Relaxed point defects in Na2ZnH2Te (Pnma)

Each is one defect in a periodic cell, named by the atoms that it adds and removes. Nearby atoms may have rearranged, and its site needn't be the most stable one. Unless it was free, the lattice is the bulk crystal's, which may come from another functional.

One Zn vacancy (H24Na24Te12Zn11), relaxed in r2SCAN+rVV10:
71
Lattice="-9.4516 -4.0938 0 0 -12.2815 0 9.4516 -12.2815 12.5187" pbc="T T T"
H -3.598 -12.265 0.14
H -3.628 -4.057 0.145
H -3.529 -8.189 0.189
H -8.601 -10.179 0.613
H -8.599 -6.156 0.607
Zn -7.036 -10.21 1.109
Zn -7.037 -6.124 1.109
Na -4.01 -10.235 1.316
Na -4.018 -6.11 1.31
Na -4.158 -14.318 1.402
Na -0.096 -8.021 1.643
Na -0.122 -4.068 1.585
Na -0.108 -12.427 1.654
Te -6.477 -16.306 2.598
Te -6.466 -12.31 2.593
Te -6.532 -8.169 2.735
Te -1.716 -10.215 3.498
Te -1.797 -14.324 3.593
Te -1.786 -6.113 3.572
Na -4.959 -18.34 4.625
Na -4.931 -10.277 4.626
Na -4.929 -14.299 4.669
Na 0.734 -16.373 5.018
Na 0.833 -12.241 4.962
Na 0.817 -8.178 4.955
Zn -2.343 -16.374 5.21
Zn -2.291 -12.223 5.163
Zn -2.309 -8.197 5.159
H -3.871 -20.503 5.6
H -3.905 -16.364 5.646
H -3.848 -12.211 5.634
H 1.144 -18.409 6.119
H 1.138 -14.314 6.124
H 1.19 -10.21 6.1
H -1.214 -20.477 6.385
H -1.253 -16.382 6.437
H -1.192 -12.214 6.383
H 3.803 -18.402 6.882
H 3.795 -14.326 6.875
H 3.833 -10.203 6.893
Zn 2.242 -18.412 7.331
Zn 2.235 -14.318 7.34
Zn 2.269 -10.202 7.329
Na -0.891 -14.283 7.356
Na -0.835 -18.444 7.482
Na -0.793 -10.204 7.485
Na 4.812 -16.356 7.768
Na 4.794 -12.295 7.801
Na 4.8 -8.137 7.809
Te 1.716 -20.452 8.971
Te 1.726 -16.367 8.982
Te 1.726 -12.254 8.967
Te 6.424 -14.302 9.835
Te 6.401 -10.21 9.789
Te 6.488 -18.422 9.854
Na -0.049 -14.321 10.703
Na 0.091 -22.469 10.968
Na 0.065 -18.425 10.962
Na 3.947 -24.25 11.221
Na 3.958 -16.667 11.209
Na 3.922 -20.453 11.296
Zn 7.002 -20.492 11.484
Zn 6.956 -16.337 11.483
Zn 6.969 -12.246 11.464
H 2.805 -14.313 11.586
H 8.583 -20.595 11.928
H 8.513 -16.333 11.937
H 8.541 -12.155 11.933
H 2.798 -26.589 12.343
H 3.483 -22.394 12.371
H 3.489 -18.51 12.376
